Relaxed crystal structures

Li2HfMoO6 (R3), relaxed in r2SCAN:
{"group": "R3", "cell": {"a": 5.152, "c": 13.835}, "sites": [["Li", "3a", 0, 0, 0], ["Li", "3a", 0, 0, 0.5155], ["Hf", "3a", 0, 0, 0.2254], ["Mo", "3a", 0, 0, 0.722], ["O", "9b", 0.0065, 0.6275, 0.4539], ["O", "9b", 0.0488, 0.3618, 0.2926]]}

Li2HfWO6 (Pc), relaxed in r2SCAN:
{"group": "Pc", "cell": {"a": 7.495, "b": 5.242, "c": 5.586, "beta": 94.99}, "sites": [["W", "2a", 0, 0.2582, 0], ["Hf", "2a", 0.4998, 0.7526, 0.5459], ["Li", "2a", 0.3173, 0.269, 0.4736], ["Li", "2a", 0.7618, 0.7379, 0.9723], ["O", "2a", 0.2199, 0.12, 0.0755], ["O", "2a", 0.927, 0.0723, 0.7399], ["O", "2a", 0.0574, 0.5526, 0.8644], ["O", "2a", 0.7698, 0.6381, 0.5817], ["O", "2a", 0.4183, 0.5514, 0.2519], ["O", "2a", 0.5455, 0.0843, 0.3864]]}

Li2HfMoO6 (Pc), relaxed in r2SCAN:
{"group": "Pc", "cell": {"a": 7.404, "b": 5.308, "c": 5.634, "beta": 95.03}, "sites": [["Mo", "2a", 0, 0.2611, 0], ["Hf", "2a", 0.5, 0.7548, 0.5592], ["Li", "2a", 0.3205, 0.2724, 0.4903], ["Li", "2a", 0.7614, 0.7319, 0.9809], ["O", "2a", 0.217, 0.1199, 0.0878], ["O", "2a", 0.9241, 0.0897, 0.7424], ["O", "2a", 0.0624, 0.5541, 0.889], ["O", "2a", 0.7731, 0.6434, 0.6027], ["O", "2a", 0.4238, 0.549, 0.2683], ["O", "2a", 0.5435, 0.0812, 0.3972]]}
